Relaxed surfaces of Gd2Ru2O7 (Fd-3m)

Miller indices refer to the conventional cell with roughly a = 10.2 Å. A slab's termination, or an adsorbate's site, needn't be the most stable one. Unless it was free, the lattice is the bulk crystal's, which may come from another functional.

A (211) slab (24 Gd, 84 O and 24 Ru atoms, net moment 4.5 μB), relaxed in r2SCAN with the first 50 atoms held:
132
Lattice="7.2374 0 0 0 17.724 0 0 0 27.9099" pbc="T T F"
Gd 0.016 2.947 11.867
Ru 3.628 2.947 11.867
O 3.619 9.594 11.867
Gd 3.603 11.809 11.867
Ru 7.228 11.809 11.867
O 3.619 14.025 11.867
O 0 5.41 12.216
O 0 9.841 12.216
O 2.097 3.92 12.745
O 5.128 3.93 12.738
O 2.109 17.223 12.738
O 5.14 17.213 12.745
Ru 1.809 5.909 12.905
Ru 5.428 5.893 12.916
Gd 1.809 14.75 12.92
Gd 5.428 14.776 12.902
O 1.509 7.871 13.084
O 5.716 7.881 13.077
O 1.522 12.312 13.077
O 5.728 12.302 13.084
O 3.619 1.961 13.605
O 3.619 6.392 13.605
O 0 2.208 13.955
Ru 0.01 8.854 13.955
Gd 3.634 8.854 13.955
O 0 15.501 13.955
Ru 3.609 17.716 13.955
Gd 7.222 17.716 13.955
O 3.619 11.317 14.305
O 3.619 15.748 14.305
O 1.522 5.396 14.833
O 5.728 5.406 14.826
O 1.509 9.837 14.826
O 5.716 9.827 14.833
Gd 5.428 2.933 15.008
Gd 1.809 2.958 14.99
Ru 1.809 11.799 15.005
Ru 5.428 11.815 14.993
O 2.109 0.485 15.172
O 5.14 0.495 15.165
O 2.097 13.788 15.165
O 5.128 13.778 15.172
O 0 7.867 15.694
O 0 12.298 15.694
O 3.619 3.683 16.043
Gd 3.603 5.899 16.043
Ru 7.228 5.899 16.043
O 3.619 8.114 16.043
Gd 0.016 14.761 16.043
Ru 3.628 14.761 16.043
O 2.33 10.85 7.336
O 3.613 2.22 7.61
Gd 3.632 0.153 7.991
Ru 3.204 9.504 8.226
O 7.194 11.597 8.292
O 0.016 15.872 8.273
O 2.064 5.346 8.607
O 5.108 5.37 8.609
O 4.881 10.003 8.758
Ru 1.757 11.867 8.821
O 1.715 0.628 8.92
O 5.54 0.647 8.9
Gd 1.95 2.976 8.915
Gd 5.267 2.986 8.921
Ru 5.516 11.913 8.913
O 5.669 13.813 8.948
O 1.553 13.725 9.008
O 3.494 7.825 9.306
O 3.633 12.365 9.532
Ru 3.58 5.92 9.644
O 7.227 3.614 9.681
Ru 7.236 14.829 9.676
Gd 7.212 5.922 9.805
O 0.02 8.078 9.768
Gd 3.629 14.681 9.808
O 3.609 3.949 10.143
O 3.629 17.091 10.113
O 1.508 11.236 10.647
O 1.54 15.742 10.642
O 5.715 11.295 10.725
O 5.736 15.762 10.657
Gd 5.444 8.796 10.773
Ru 1.81 17.701 10.787
Ru 5.444 17.722 10.779
Gd 1.734 8.777 10.919
O 2.11 2.002 11.027
O 5.14 1.998 11.036
O 2.118 6.366 10.998
O 5.08 6.409 10.982
O 0.004 0.529 11.466
O 7.224 13.742 11.506
O 0.007 3.957 16.417
O 0.008 17.201 16.367
O 2.092 11.31 16.907
O 5.141 11.306 16.902
O 2.129 15.749 16.905
O 5.11 15.732 16.909
Ru 1.83 0.008 17.075
Ru 5.414 17.714 17.08
O 1.536 1.987 17.223
O 5.697 1.996 17.238
O 1.517 6.422 17.203
O 5.703 6.382 17.192
Gd 1.869 8.91 17.227
Gd 5.382 8.914 17.198
O 3.619 0.522 17.64
O 3.607 13.754 17.747
Gd 7.232 11.859 18.039
Gd 3.613 2.914 18.123
Ru 7.212 2.945 18.179
Ru 3.612 11.763 18.239
O 0.001 14.071 18.218
O 3.607 5.386 18.317
O 0.005 9.603 18.4
O 3.618 9.892 18.426
O 1.55 3.935 18.903
O 5.647 3.933 18.918
Ru 1.764 5.825 19.02
Ru 5.46 5.824 19.02
O 1.529 17.116 18.997
O 5.746 17.085 19.002
Gd 2.012 14.705 19.104
Gd 5.22 14.703 19.094
Ru 0.003 0.37 19.268
O 5.315 7.766 19.326
O 2.083 12.282 19.284
O 5.146 12.281 19.274
O 1.91 7.738 19.366
O 7.228 6.074 19.855
O 7.19 1.999 19.954
Gd 7.208 8.278 20.152
O 3.618 15.053 20.352

A (211) slab (24 Gd, 84 O and 24 Ru atoms, net moment 6.9 μB), relaxed in r2SCAN with the first 50 atoms held:
132
Lattice="7.2374 0 0 0 17.724 0 0 0 27.9099" pbc="T T F"
Gd 0.016 2.947 11.867
Ru 3.628 2.947 11.867
O 3.619 9.594 11.867
Gd 3.603 11.809 11.867
Ru 7.228 11.809 11.867
O 3.619 14.025 11.867
O 0 5.41 12.216
O 0 9.841 12.216
O 2.097 3.92 12.745
O 5.128 3.93 12.738
O 2.109 17.223 12.738
O 5.14 17.213 12.745
Ru 1.809 5.909 12.905
Ru 5.428 5.893 12.916
Gd 1.809 14.75 12.92
Gd 5.428 14.776 12.902
O 1.509 7.871 13.084
O 5.716 7.881 13.077
O 1.522 12.312 13.077
O 5.728 12.302 13.084
O 3.619 1.961 13.605
O 3.619 6.392 13.605
O 0 2.208 13.955
Ru 0.01 8.854 13.955
Gd 3.634 8.854 13.955
O 0 15.501 13.955
Ru 3.609 17.716 13.955
Gd 7.222 17.716 13.955
O 3.619 11.317 14.305
O 3.619 15.748 14.305
O 1.522 5.396 14.833
O 5.728 5.406 14.826
O 1.509 9.837 14.826
O 5.716 9.827 14.833
Gd 5.428 2.933 15.008
Gd 1.809 2.958 14.99
Ru 1.809 11.799 15.005
Ru 5.428 11.815 14.993
O 2.109 0.485 15.172
O 5.14 0.495 15.165
O 2.097 13.788 15.165
O 5.128 13.778 15.172
O 0 7.867 15.694
O 0 12.298 15.694
O 3.619 3.683 16.043
Gd 3.603 5.899 16.043
Ru 7.228 5.899 16.043
O 3.619 8.114 16.043
Gd 0.016 14.761 16.043
Ru 3.628 14.761 16.043
O 2.348 10.843 7.326
O 3.61 2.218 7.612
Gd 3.626 0.153 7.993
Ru 3.171 9.498 8.244
O 7.204 11.587 8.325
O 0.03 15.884 8.283
O 2.052 5.34 8.614
O 5.116 5.362 8.616
O 4.852 10.019 8.758
Ru 1.779 11.858 8.822
O 1.709 0.626 8.925
O 5.536 0.642 8.903
Gd 1.949 2.985 8.913
Gd 5.264 2.993 8.919
Ru 5.524 11.904 8.908
O 5.682 13.824 8.946
O 1.562 13.737 8.999
O 3.496 7.815 9.285
O 3.649 12.372 9.516
O 7.225 3.61 9.685
Ru 3.579 5.918 9.651
Ru 0.001 14.823 9.682
Gd 7.214 5.922 9.8
O 0.016 8.08 9.765
Gd 3.63 14.676 9.801
O 3.606 3.948 10.144
O 3.623 17.088 10.116
O 1.519 15.744 10.649
O 1.518 11.252 10.653
O 5.722 11.291 10.723
O 5.737 15.764 10.655
Ru 5.439 0.001 10.778
Gd 5.436 8.796 10.761
Ru 1.805 17.706 10.786
Gd 1.726 8.786 10.921
O 2.109 2.001 11.028
O 5.138 1.999 11.035
O 2.119 6.375 11.001
O 5.077 6.41 10.985
O 0 0.532 11.467
O 7.224 13.745 11.513
O 0.005 3.943 16.431
O 7.235 17.209 16.383
O 2.088 11.314 16.908
O 5.138 11.313 16.904
O 2.121 15.733 16.906
O 5.107 15.744 16.911
Ru 1.851 17.719 17.054
Ru 5.402 17.717 17.09
O 5.701 1.984 17.24
O 1.517 6.423 17.203
O 5.705 6.386 17.191
Gd 1.868 8.917 17.224
Gd 5.377 8.924 17.201
O 1.543 1.967 17.267
O 3.639 0.519 17.641
O 3.601 13.766 17.749
Gd 7.231 11.867 18.043
Gd 3.604 2.914 18.127
Ru 7.221 2.948 18.192
Ru 3.603 11.773 18.242
O 7.226 14.078 18.221
O 3.613 5.392 18.316
O 0.003 9.609 18.4
O 3.614 9.9 18.427
O 1.565 3.945 18.898
O 5.642 3.926 18.93
O 1.439 17.167 18.948
Ru 1.77 5.835 19.02
Ru 5.465 5.823 19.012
O 5.692 17.094 19.027
Gd 5.205 14.702 19.105
Gd 1.99 14.757 19.094
O 5.316 7.766 19.325
O 2.079 12.298 19.281
O 5.137 12.288 19.279
Ru 7.153 0.378 19.439
O 1.91 7.748 19.363
O 7.232 6.077 19.849
O 7.214 2.05 19.994
Gd 7.206 8.282 20.15
O 3.595 15.075 20.348

A (211) slab (24 Gd, 84 O and 24 Ru atoms, net moment 2.5 μB), relaxed in r2SCAN with the first 52 atoms held:
132
Lattice="7.2374 0 0 0 17.724 0 0 0 27.9169" pbc="T T F"
O 1.522 5.396 11.874
O 5.728 5.406 11.867
O 1.509 9.837 11.867
O 5.716 9.827 11.874
Gd 5.428 2.933 12.049
Gd 1.809 2.958 12.031
Ru 1.809 11.799 12.045
Ru 5.428 11.815 12.034
O 2.109 0.485 12.213
O 5.14 0.495 12.206
O 2.097 13.788 12.206
O 5.128 13.778 12.213
O 0 7.867 12.734
O 0 12.298 12.734
O 3.619 3.683 13.084
Gd 3.603 5.899 13.084
Ru 7.228 5.899 13.084
O 3.619 8.114 13.084
Gd 0.016 14.761 13.084
Ru 3.628 14.761 13.084
O 0 3.93 13.434
O 0 17.223 13.434
O 2.109 11.312 13.955
O 5.14 11.303 13.962
O 2.097 15.734 13.962
O 5.128 15.743 13.955
Gd 1.809 8.839 14.137
Gd 5.428 8.865 14.119
Ru 1.809 17.722 14.122
Ru 5.428 17.706 14.134
O 1.509 1.961 14.301
O 5.716 1.971 14.294
O 1.522 6.402 14.294
O 5.728 6.392 14.301
O 3.619 0.481 14.823
O 3.619 13.774 14.823
Ru 0.01 2.943 15.172
Gd 3.634 2.943 15.172
O 0 9.59 15.172
Ru 3.609 11.805 15.172
Gd 7.222 11.805 15.172
O 0 14.021 15.172
O 3.619 5.406 15.522
O 3.619 9.837 15.522
O 1.509 3.926 16.043
O 5.728 17.219 16.043
O 5.716 3.916 16.05
O 1.522 17.209 16.05
Ru 1.809 5.889 16.222
Ru 5.428 5.905 16.211
Gd 5.428 14.746 16.225
Gd 1.809 14.772 16.207
O 2.148 2.385 7.712
O 5.138 2.413 7.679
O 5.716 11.134 7.745
O 1.508 11.138 7.753
O 2.046 6.574 8.135
O 5.175 6.565 8.151
Gd 1.702 8.727 8.187
Gd 5.527 8.731 8.175
O 7.234 13.656 8.588
O 0.011 0.778 8.654
Ru 2.168 0.802 8.731
Ru 5.096 0.815 8.704
Gd 0.005 3.136 8.827
O 3.617 9.415 8.816
Ru 7.229 11.781 8.779
Ru 3.647 2.86 8.938
Gd 3.61 11.785 8.883
O 3.617 13.918 8.9
O 7.228 9.741 9.284
O 0.007 5.372 9.465
O 2.136 3.962 9.737
O 5.096 3.97 9.747
O 5.193 16.953 9.746
O 2.039 16.94 9.759
Ru 1.825 5.914 9.891
Ru 5.42 5.914 9.9
Gd 1.825 14.595 9.991
Gd 5.405 14.605 9.985
O 1.498 12.211 10.119
O 5.734 12.207 10.115
O 5.714 7.891 10.239
O 1.533 7.887 10.251
O 3.618 6.422 10.623
O 3.612 2.078 10.831
Ru 3.618 -0.001 10.878
O -0.001 2.313 10.903
O 7.231 15.462 10.984
Gd 7.236 17.722 10.985
Ru 0.004 8.851 11.09
Gd 3.628 8.87 11.062
O 3.618 11.308 11.305
O 3.627 15.73 11.36
O 2.099 12.313 16.319
O 5.137 12.312 16.307
O 2.132 7.849 16.362
O 5.09 7.846 16.376
O 0.018 1.978 16.856
O 0.001 6.39 16.851
O 3.627 2.18 17.264
Ru 3.605 8.826 17.305
O 3.611 15.333 17.327
Ru 0.011 0.052 17.359
Gd 7.212 8.919 17.503
O 7.201 11.3 17.575
Gd 3.646 17.63 17.553
O 0.006 15.793 17.734
O 2.135 9.901 17.989
O 4.971 9.989 18.003
O 1.995 5.422 18.127
Ru 1.826 11.819 18.146
O 5.276 5.4 18.152
Ru 5.315 11.857 18.158
O 1.243 13.691 18.242
Gd 1.762 2.875 18.327
Gd 5.492 2.905 18.317
O 1.45 0.567 18.446
O 5.843 0.616 18.445
O 5.721 13.717 18.363
O 3.613 7.541 18.652
O 3.523 12.267 18.816
Ru 3.631 5.735 19.087
Gd 0.013 5.926 19.146
O 0.017 3.679 19.374
O 7.177 7.976 19.36
Ru 0.136 14.796 19.439
O 3.619 3.904 19.514
Gd 3.807 14.858 19.547
O 3.845 16.867 19.514
O 1.604 15.171 20.323
O 6.019 14.846 20.527

A (310) slab (32 Gd, 112 O and 32 Ru atoms), relaxed in r2SCAN:
176
Lattice="10.2284 0 0 0 16.1833 0 0 0 28.3547" pbc="T T F"
O 4.971 3.197 7.369
O 6.358 6.804 7.901
Gd 7.174 2.275 7.958
O 3.901 14.767 8.017
Ru 3.516 2.222 8.182
O 8.938 6.138 8.225
O 8.198 8.802 8.431
O 8.731 0.862 8.454
O 1.147 8.742 8.453
O 1.282 14.223 8.499
O 2.17 0.862 8.566
Gd 5.337 5.039 8.613
O 4.364 8.849 8.648
O 5.971 0.68 8.656
Gd 4.671 12.745 8.73
Ru 10.073 4.863 8.834
O 8.897 11.636 8.92
Ru 0.025 12.921 8.855
O 1.261 3.461 8.98
Ru 7.602 7.287 9.179
O 6.154 11.022 9.166
Ru 2.632 15.276 9.251
O 8.782 3.562 9.379
Gd 2.57 7.709 9.462
Gd 9.926 9.649 9.621
O 1.193 11.689 9.618
Gd 0.231 1.529 9.722
Gd 7.58 15.576 9.654
O 6.228 3.128 9.79
O 3.789 5.696 9.947
O 3.739 11.147 9.96
O 6.202 13.768 9.959
Ru 4.955 1.567 10.129
O 0.88 5.83 10.082
Ru 5.096 9.717 10.069
O 9.229 13.93 10.095
O 6.809 5.647 10.226
O 3.307 13.693 10.278
O 6.379 8.24 10.489
O 3.818 -0.001 10.583
O 8.936 7.668 10.734
Gd 7.523 12.047 10.753
O 1.219 15.8 10.771
Gd 2.42 4.15 10.935
Ru 7.597 4.015 11
Ru 2.44 12.08 11.087
O 6.298 0.37 11.246
O 3.876 8.541 11.211
O 1.295 7.99 11.44
O 8.905 16.154 11.431
O 1.147 2.423 11.626
O 4.12 2.474 11.621
O 8.915 10.533 11.621
Ru 10.201 6.552 11.729
O 8.318 2.46 11.841
Gd 5.03 6.51 11.764
O 5.947 10.536 11.757
Gd 5.052 14.507 11.821
Ru 10.131 14.627 11.788
O 1.705 10.533 11.921
O 8.92 4.989 12.158
O 1.176 13.118 12.215
Gd 2.431 0.777 12.476
O 6.326 4.476 12.463
Gd 7.651 8.914 12.476
O 3.755 12.531 12.516
O 1.227 5.287 12.635
Ru 7.572 0.828 12.678
Ru 2.53 8.921 12.652
O 8.846 13.45 12.656
O 3.777 4.748 12.902
O 6.339 12.825 12.956
Ru 5.023 3.238 13.346
Gd 10.108 3.204 13.296
O 6.324 7.312 13.346
O 9.348 7.278 13.347
Gd 10.168 11.292 13.3
O 3.369 7.277 13.431
Ru 5.091 11.327 13.387
O 0.747 15.394 13.391
O 3.749 15.389 13.384
O 6.747 15.387 13.477
O 6.283 1.762 13.849
O 3.815 9.842 13.879
O 8.846 1.217 14.142
Gd 7.616 5.685 14.131
O 1.257 9.331 14.103
O 3.732 2.02 14.212
Ru 2.502 5.667 14.181
Gd 2.502 13.735 14.224
Ru 7.616 13.753 14.173
O 6.371 10.089 14.252
O 1.168 1.475 14.506
O 8.93 9.578 14.476
O 1.633 4.033 14.878
O 8.484 12.143 14.924
O 5.861 4.026 14.964
O 8.863 4.031 14.971
Ru 10.205 8.093 14.967
O 1.209 12.108 15.009
O 4.234 12.142 15.008
Ru 10.137 16.182 15.009
Gd 4.994 0.032 15.059
Gd 5.054 8.128 15.054
O 1.225 6.595 15.399
O 8.891 14.672 15.453
Ru 2.458 2.409 15.676
O 3.732 5.97 15.699
Ru 7.645 10.499 15.703
O 6.341 14.133 15.72
O 8.87 6.889 15.838
Gd 7.545 2.46 15.879
Gd 2.537 10.506 15.879
O 1.212 14.944 15.892
O 6.29 6.301 16.139
O 3.806 14.431 16.197
O 6.819 8.887 16.434
O 3.203 0.777 16.513
Gd 10.167 4.913 16.534
Ru 5.017 4.793 16.567
O 0.833 8.884 16.598
Ru 5.087 12.868 16.625
Gd 10.144 12.91 16.591
O 6.261 0.814 16.729
O 9.234 0.762 16.734
O 3.801 8.887 16.734
O 3.791 3.266 16.924
O 6.409 11.429 16.915
O 1.184 2.866 17.108
O 8.991 10.879 17.144
Ru 7.554 7.34 17.268
Gd 7.535 15.27 17.42
Ru 2.483 15.405 17.355
O 6.333 3.619 17.583
Gd 2.409 7.373 17.601
O 3.822 11.752 17.621
O 8.932 3.237 17.771
O 1.265 11.18 17.866
O 8.421 5.726 18.076
O 1.695 13.773 18.129
Ru 10.069 1.669 18.226
O 4.115 5.489 18.26
Ru 10.21 9.703 18.286
O 5.994 13.59 18.273
O 1.088 5.652 18.395
O 8.854 8.273 18.394
O 8.904 13.724 18.408
O 1.113 0.109 18.565
Gd 5.345 1.708 18.632
Gd 2.466 3.844 18.7
O 6.307 7.731 18.737
Gd 4.811 9.771 18.733
Gd 7.684 11.711 18.893
O 3.668 15.858 18.976
Ru 7.746 4.144 19.104
O 1.04 8.398 19.189
Ru 2.487 12.133 19.175
O 3.783 7.784 19.435
O 6.375 15.958 19.374
Ru 5.139 6.499 19.5
Ru 4.959 14.557 19.521
Gd 9.785 6.675 19.625
O 0.857 2.556 19.699
O 9.478 10.571 19.707
Gd 0.222 14.381 19.742
O 7.284 2.374 19.789
O 3.616 2.375 19.9
O 6.396 5.196 19.855
O 3.084 10.618 19.924
O 6.261 10.678 19.902
O 3.824 13.282 20.129
Ru 8.63 1.014 20.172
O 9.015 4.653 20.337
Gd 2.06 0.961 20.397
O 1.244 12.616 20.454
O 10.085 0.039 20.986

A (110) slab (8 Gd, 28 O and 8 Ru atoms, net moment 2 μB), relaxed in r2SCAN with the first 12 atoms held:
44
Lattice="7.2374 0 0 0 10.2284 0 0 0 23.2171" pbc="T T F"
O 2.097 1.279 10.079
O 5.128 1.279 10.067
O 1.522 3.836 10.079
O 5.728 3.836 10.067
Gd 0.016 0 10.367
Ru 3.628 0 10.367
Gd 3.603 5.114 10.367
Ru 7.228 5.114 10.367
O 1.522 6.393 10.654
O 5.728 6.393 10.666
O 2.097 8.95 10.654
O 5.128 8.95 10.666
O 2.104 9.024 6.512
O 5.176 9.059 6.548
Gd 7.205 0.163 6.844
Ru 3.604 10.173 6.817
O 2.175 1.303 7.116
O 5.089 1.364 7.058
O 7.234 1.666 8.549
O 0.01 9.037 8.468
Ru 1.889 2.486 8.622
Ru 5.349 2.481 8.616
O 3.615 3.285 8.632
O 3.628 6.441 8.586
Gd 1.839 7.665 8.57
Gd 5.413 7.67 8.578
O 0.01 6.076 8.653
O 3.625 9.35 8.681
O 3.635 0.969 12.137
O 0.002 1.308 12.146
O 0.03 4.237 12.118
Ru 1.724 7.583 12.126
Ru 5.501 7.578 12.135
O 0.005 8.38 12.106
Gd 1.823 2.508 12.229
Gd 5.428 2.497 12.195
O 3.642 3.908 12.225
O 3.604 6.785 12.194
O 1.43 6.387 13.619
O 5.752 6.397 13.603
Ru 7.23 4.977 13.855
Gd 3.558 5.229 13.882
O 1.633 3.876 14.167
O 5.687 3.908 14.205

A (110) slab with H2O added as an adsorbate (8 Gd, 2 H, 29 O and 8 Ru atoms, net moment 2 μB), relaxed in r2SCAN with the first 16 atoms held:
47
Lattice="7.2374 0 0 0 10.2284 0 0 0 23.2171" pbc="T T F"
O 2.104 9.024 6.512
O 5.176 9.059 6.548
Gd 7.205 0.163 6.844
Ru 3.604 10.173 6.817
O 2.175 1.303 7.116
O 5.089 1.364 7.058
O 7.234 1.666 8.549
O 0.01 9.037 8.468
Ru 1.889 2.486 8.622
Ru 5.349 2.481 8.616
O 3.615 3.285 8.632
O 3.628 6.441 8.586
Gd 1.839 7.665 8.57
Gd 5.413 7.67 8.578
O 0.01 6.076 8.653
O 3.625 9.35 8.681
O 5.17 1.211 10.046
O 1.527 3.799 10.045
O 5.713 3.818 10.027
O 2.083 1.24 10.088
Gd 3.616 5.05 10.226
Ru 7.229 5.134 10.282
Ru 3.621 0.019 10.397
Gd 0.017 10.133 10.53
O 1.559 6.326 10.648
O 5.68 6.304 10.727
O 2.078 8.896 10.665
O 5.164 8.902 10.671
Gd 5.469 2.575 12.144
O 0.048 4.209 12.056
Ru 1.716 7.524 12.127
O 0.007 8.33 12.136
O 3.691 0.887 12.213
O 7.224 1.269 12.241
Gd 1.809 2.523 12.237
O 3.627 3.887 12.154
O 3.579 6.796 12.217
Ru 5.436 7.576 12.171
H 4.41 9.933 13.029
O 4.96 9.205 13.501
O 1.4 6.327 13.617
O 5.729 6.339 13.611
H 5.807 9.621 13.716
Ru 7.217 4.95 13.806
Gd 3.565 5.186 13.842
O 1.637 3.823 14.124
O 5.668 3.844 14.128

A (110) slab with H2O added as an adsorbate (8 Gd, 2 H, 29 O and 8 Ru atoms, net moment 2 μB), relaxed in r2SCAN with the first 16 atoms held:
47
Lattice="7.2374 0 0 0 10.2284 0 0 0 23.2171" pbc="T T F"
O 2.104 9.024 6.512
O 5.176 9.059 6.548
Gd 7.205 0.163 6.844
Ru 3.604 10.173 6.817
O 2.175 1.303 7.116
O 5.089 1.364 7.058
O 7.234 1.666 8.549
O 0.01 9.037 8.468
Ru 1.889 2.486 8.622
Ru 5.349 2.481 8.616
O 3.615 3.285 8.632
O 3.628 6.441 8.586
Gd 1.839 7.665 8.57
Gd 5.413 7.67 8.578
O 0.01 6.076 8.653
O 3.625 9.35 8.681
O 5.184 1.201 10.037
O 1.525 3.81 10.048
O 5.71 3.82 10.022
O 2.076 1.229 10.059
Gd 3.608 5.025 10.219
Ru 7.222 5.137 10.286
Ru 3.627 0.029 10.421
Gd 0.01 10.141 10.525
O 1.554 6.334 10.664
O 5.657 6.308 10.679
O 2.084 8.903 10.671
O 5.172 8.914 10.728
O 3.637 0.98 12.143
O 0.016 4.231 12.054
Ru 1.749 7.549 12.126
O 0.014 8.283 12.123
O 0.013 1.299 12.192
Gd 1.826 2.532 12.189
Gd 5.444 2.526 12.187
O 3.657 3.93 12.189
Ru 5.489 7.505 12.154
O 3.589 6.873 12.261
O 1.391 6.336 13.639
O 5.725 6.266 13.59
Ru 0.011 4.931 13.808
Gd 3.442 5.223 13.903
O 1.634 3.802 14.117
O 5.816 3.699 14.2
H 5.067 4.055 15.53
O 4.35 4.545 16.068
H 3.945 3.909 16.665

A (110) slab with H2O added as an adsorbate (8 Gd, 2 H, 29 O and 8 Ru atoms, net moment 2 μB), relaxed in r2SCAN with the first 16 atoms held:
47
Lattice="7.2374 0 0 0 10.2284 0 0 0 23.2171" pbc="T T F"
O 2.104 9.024 6.512
O 5.176 9.059 6.548
Gd 7.205 0.163 6.844
Ru 3.604 10.173 6.817
O 2.175 1.303 7.116
O 5.089 1.364 7.058
O 7.234 1.666 8.549
O 0.01 9.037 8.468
Ru 1.889 2.486 8.622
Ru 5.349 2.481 8.616
O 3.615 3.285 8.632
O 3.628 6.441 8.586
Gd 1.839 7.665 8.57
Gd 5.413 7.67 8.578
O 0.01 6.076 8.653
O 3.625 9.35 8.681
O 5.181 1.21 10.032
O 1.521 3.809 10.042
O 5.704 3.823 10.035
O 2.07 1.224 10.058
Gd 3.601 5.019 10.23
Ru 7.226 5.138 10.299
Ru 3.628 0.031 10.417
Gd 0.016 10.148 10.514
O 1.564 6.336 10.667
O 5.658 6.311 10.702
O 2.1 8.904 10.688
O 5.179 8.929 10.69
O 3.646 0.98 12.132
Gd 1.834 2.506 12.14
O 0.047 4.233 12.068
Ru 1.765 7.527 12.145
Ru 5.489 7.567 12.129
O 0.027 8.28 12.089
O 7.233 1.308 12.173
Gd 5.441 2.561 12.191
O 3.606 3.938 12.207
O 3.617 6.959 12.315
O 1.397 6.253 13.589
O 5.784 6.388 13.623
Ru 7.191 5.002 13.812
Gd 3.747 5.239 14.011
O 5.681 3.864 14.137
O 1.429 3.58 14.173
H 1.796 3.719 15.073
O 3.022 4.749 15.971
H 3.245 4.581 16.886

A (110) slab with H2O added as an adsorbate (8 Gd, 2 H, 29 O and 8 Ru atoms, net moment 2 μB), relaxed in r2SCAN with the first 16 atoms held:
47
Lattice="7.2374 0 0 0 10.2284 0 0 0 23.2171" pbc="T T F"
O 2.104 9.024 6.512
O 5.176 9.059 6.548
Gd 7.205 0.163 6.844
Ru 3.604 10.173 6.817
O 2.175 1.303 7.116
O 5.089 1.364 7.058
O 7.234 1.666 8.549
O 0.01 9.037 8.468
Ru 1.889 2.486 8.622
Ru 5.349 2.481 8.616
O 3.615 3.285 8.632
O 3.628 6.441 8.586
Gd 1.839 7.665 8.57
Gd 5.413 7.67 8.578
O 0.01 6.076 8.653
O 3.625 9.35 8.681
O 5.707 3.814 10.034
O 2.121 1.249 10.089
O 5.136 1.239 10.09
O 1.516 3.799 10.055
Gd 3.564 5.072 10.246
Ru 7.229 5.146 10.276
Ru 3.632 0 10.359
Gd 0.021 10.127 10.563
O 1.527 6.342 10.684
O 5.675 6.302 10.668
O 2.106 8.909 10.654
O 5.179 8.912 10.672
O 0.019 4.241 12.074
Ru 5.524 7.521 12.126
O 0.021 8.356 12.138
O 0.004 1.323 12.203
Gd 1.767 2.617 12.216
Gd 5.505 2.629 12.19
O 3.644 3.888 12.166
O 3.631 6.764 12.158
Ru 1.818 7.623 12.191
O 3.619 0.879 12.284
H 3.3 0.144 12.871
O 2.446 8.994 13.493
O 1.453 6.343 13.645
O 5.771 6.386 13.62
Ru 0.024 5.001 13.83
Gd 3.572 5.23 13.842
O 1.66 3.843 14.124
O 5.7 3.899 14.157
H 1.808 9.091 14.21

A (110) slab with NH3 added as an adsorbate (8 Gd, 3 H, 1 N, 28 O and 8 Ru atoms, net moment 2 μB), relaxed in r2SCAN with the first 16 atoms held:
48
Lattice="7.2374 0 0 0 10.2284 0 0 0 23.2171" pbc="T T F"
O 2.104 9.024 6.512
O 5.176 9.059 6.548
Gd 7.205 0.163 6.844
Ru 3.604 10.173 6.817
O 2.175 1.303 7.116
O 5.089 1.364 7.058
O 7.234 1.666 8.549
O 0.01 9.037 8.468
Ru 1.889 2.486 8.622
Ru 5.349 2.481 8.616
O 3.615 3.285 8.632
O 3.628 6.441 8.586
Gd 1.839 7.665 8.57
Gd 5.413 7.67 8.578
O 0.01 6.076 8.653
O 3.625 9.35 8.681
O 5.186 1.206 10.043
O 5.709 3.82 10.021
O 2.068 1.232 10.066
O 1.523 3.805 10.051
Gd 3.606 5.04 10.209
Ru 7.228 5.132 10.294
Ru 3.624 0.033 10.432
Gd 0.016 10.128 10.542
O 1.561 6.334 10.645
O 5.666 6.301 10.677
O 2.079 8.9 10.696
O 5.173 8.912 10.728
O 3.631 0.982 12.14
Gd 5.459 2.556 12.149
O 3.633 3.894 12.149
O 0.009 4.268 12.07
Ru 1.744 7.51 12.133
Ru 5.49 7.509 12.139
O 0.01 8.302 12.143
O 0.003 1.301 12.213
Gd 1.79 2.562 12.174
O 3.613 6.744 12.156
O 1.467 6.384 13.668
O 5.727 6.411 13.683
Gd 3.605 5.201 13.8
Ru 0.005 4.956 13.9
O 1.64 3.854 14.162
O 5.648 3.87 14.166
N 0.011 5.467 15.968
H 7.205 6.472 16.1
H 6.447 5.02 16.4
H 0.856 5.092 16.387

A (110) slab with NH3 added as an adsorbate (8 Gd, 3 H, 1 N, 28 O and 8 Ru atoms, net moment 2 μB), relaxed in r2SCAN with the first 16 atoms held:
48
Lattice="7.2374 0 0 0 10.2284 0 0 0 23.2171" pbc="T T F"
O 2.104 9.024 6.512
O 5.176 9.059 6.548
Gd 7.205 0.163 6.844
Ru 3.604 10.173 6.817
O 2.175 1.303 7.116
O 5.089 1.364 7.058
O 7.234 1.666 8.549
O 0.01 9.037 8.468
Ru 1.889 2.486 8.622
Ru 5.349 2.481 8.616
O 3.615 3.285 8.632
O 3.628 6.441 8.586
Gd 1.839 7.665 8.57
Gd 5.413 7.67 8.578
O 0.01 6.076 8.653
O 3.625 9.35 8.681
O 5.719 3.813 10.028
O 2.116 1.243 10.083
O 5.139 1.232 10.084
O 1.518 3.796 10.064
Gd 3.565 5.084 10.247
Ru 0.005 5.156 10.287
Ru 3.633 10.227 10.363
Gd 0.016 10.119 10.561
O 1.549 6.339 10.672
O 5.68 6.309 10.672
O 2.097 8.902 10.671
O 5.183 8.906 10.667
O 0.019 4.227 12.081
Ru 5.541 7.528 12.142
O 0.01 1.315 12.205
Gd 1.771 2.614 12.205
Gd 5.507 2.613 12.16
O 3.654 3.883 12.16
O 3.644 6.783 12.201
Ru 1.817 7.651 12.231
O 0 8.392 12.192
O 3.615 0.878 12.268
H 3.223 0.131 12.846
N 2.374 9.087 13.55
O 1.443 6.334 13.597
O 5.778 6.369 13.637
Ru 0.007 4.98 13.836
Gd 3.572 5.204 13.833
O 1.67 3.839 14.125
H 1.569 9.422 14.076
O 5.709 3.878 14.162
H 3.039 8.733 14.234
